Relaxed surfaces of Ca4Ag3Zn (Pmm2)

Miller indices refer to the conventional cell with roughly a = 4.1 Å, b = 4.6 Å, c = 11.4 Å. A slab's termination, or an adsorbate's site, needn't be the most stable one. Unless it was free, the lattice is the bulk crystal's, which may come from another functional.

A (001) slab (3 Ag, 4 Ca and 1 Zn atoms), relaxed in r2SCAN with the first 4 atoms held:
8
Lattice="4.1047 0 0 0 4.562 0 0 0 23.9631" pbc="T T F"
Ag 0 0 9.974
Ca 2.052 2.281 10.764
Ca 0 0 13.197
Zn 2.052 2.281 14.061
Ca 2.052 0 7.57
Ag 0 2.281 8.307
Ag 2.052 0 15.517
Ca 0 2.281 16.401

A (001) slab (3 Ag, 4 Ca and 1 Zn atoms), relaxed in r2SCAN with the first 4 atoms held:
8
Lattice="4.1047 0 0 0 4.562 0 0 0 23.9723" pbc="T T F"
Ag 2.052 0 9.885
Ca 0 2.281 10.766
Ca 2.052 0 13.209
Ag 0 2.281 13.991
Ca 0 0 7.561
Zn 2.052 2.281 8.43
Ag 0 0 15.661
Ca 2.052 2.281 16.394

A (111) slab (12 Ag, 16 Ca and 4 Zn atoms), relaxed in r2SCAN with the first 16 atoms held:
32
Lattice="6.1368 0 0 2.7455 11.7874 0 0 0 24.9446" pbc="T T F"
Ag 2.019 1.112 10.457
Ag 3.391 7.098 10.482
Ca 5.087 1.964 10.686
Ca 6.46 7.861 10.686
Ca 2.019 4.323 11.318
Ca 3.391 10.211 11.316
Ag 5.087 5.079 11.52
Zn 6.46 11.046 11.54
Ag 5.41 0.323 13.405
Ag 6.783 6.308 13.429
Ca 2.341 1.174 13.633
Ca 3.714 7.071 13.634
Ca 5.41 3.533 14.265
Ca 6.783 9.421 14.264
Ag 2.341 4.289 14.468
Zn 3.714 10.256 14.487
Ag 4.848 1.939 7.712
Ag 6.164 7.901 7.679
Ca 1.752 2.735 7.813
Ca 3.106 8.645 7.815
Ca 4.796 5.102 8.418
Ca 6.177 10.982 8.411
Zn 0.337 0.017 8.611
Ag 1.707 5.844 8.572
Ag 5.399 11.349 16.337
Ag 4.01 5.544 16.389
Ca 5.705 0.422 16.533
Ca 7.06 6.299 16.533
Ca 2.638 2.742 17.144
Ca 3.948 8.667 17.162
Ag 5.716 3.503 17.264
Zn 7.012 9.474 17.272

A (110) slab (12 Ag, 16 Ca and 4 Zn atoms), relaxed in r2SCAN with the first 16 atoms held:
32
Lattice="6.1368 0 0 0 11.3856 0 0 0 25.6997" pbc="T T F"
Ca 3.391 0.004 10.561
Zn 0.323 0.868 10.561
Ag 3.391 8.167 10.561
Ca 0.323 8.956 10.561
Ag 2.019 2.378 12.087
Ca 5.087 3.26 12.087
Ca 2.019 5.702 12.087
Ag 5.087 6.485 12.087
Ca 0.646 0.004 13.613
Zn 3.714 0.868 13.613
Ag 0.646 8.167 13.613
Ca 3.714 8.956 13.613
Ag 5.41 2.378 15.138
Ca 2.341 3.26 15.138
Ca 5.41 5.702 15.138
Ag 2.341 6.485 15.138
Ca 0.076 0.027 7.572
Ag 0.031 8.264 7.636
Ca 3.116 8.98 7.589
Zn 3.145 0.815 7.665
Ag 1.696 6.496 9.035
Ag 4.775 2.381 9.054
Ca 1.726 3.287 9.073
Ca 4.79 5.692 9.061
Zn 0.957 0.854 16.635
Ca 0.941 8.954 16.632
Ca 3.994 11.37 16.621
Ag 4.039 8.154 16.666
Ag 2.579 2.478 18.002
Ca 5.675 3.241 18.111
Ca 2.645 5.681 18.113
Ag 5.727 6.382 18.051

A (103) slab (12 Ag, 16 Ca and 4 Zn atoms), relaxed in r2SCAN with the first 16 atoms held:
32
Lattice="4.562 0 0 0 16.771 0 0 0 24.6147" pbc="T T F"
Ag 2.281 1.389 10.297
Zn 2.281 9.825 10.352
Ca 2.281 4.573 10.718
Ca 2.281 12.956 10.715
Ca 0 7.732 11.111
Ca 0 16.121 11.115
Ag 0 2.53 11.531
Ag 0 10.851 11.461
Zn 2.281 6.812 13.139
Ag 2.281 15.146 13.083
Ca 2.281 1.559 13.504
Ca 2.281 9.943 13.502
Ca 0 4.718 13.898
Ca 0 13.108 13.902
Ag 0 7.837 14.248
Ag 0 16.287 14.318
Ag 2.281 4.396 7.665
Zn 2.281 12.88 7.746
Ca 2.281 15.965 7.985
Ca 2.281 7.516 8.058
Ca 0 2.423 8.387
Ca 0 10.778 8.369
Ag 0 13.925 8.626
Ag 0 5.572 8.773
Ag 2.281 12.112 15.845
Zn 2.281 3.781 15.922
Ca 2.281 6.9 16.25
Ca 2.281 15.271 16.231
Ca 0 1.738 16.614
Ca 0 10.178 16.57
Ag 0 4.789 16.857
Ag 0 13.293 16.951
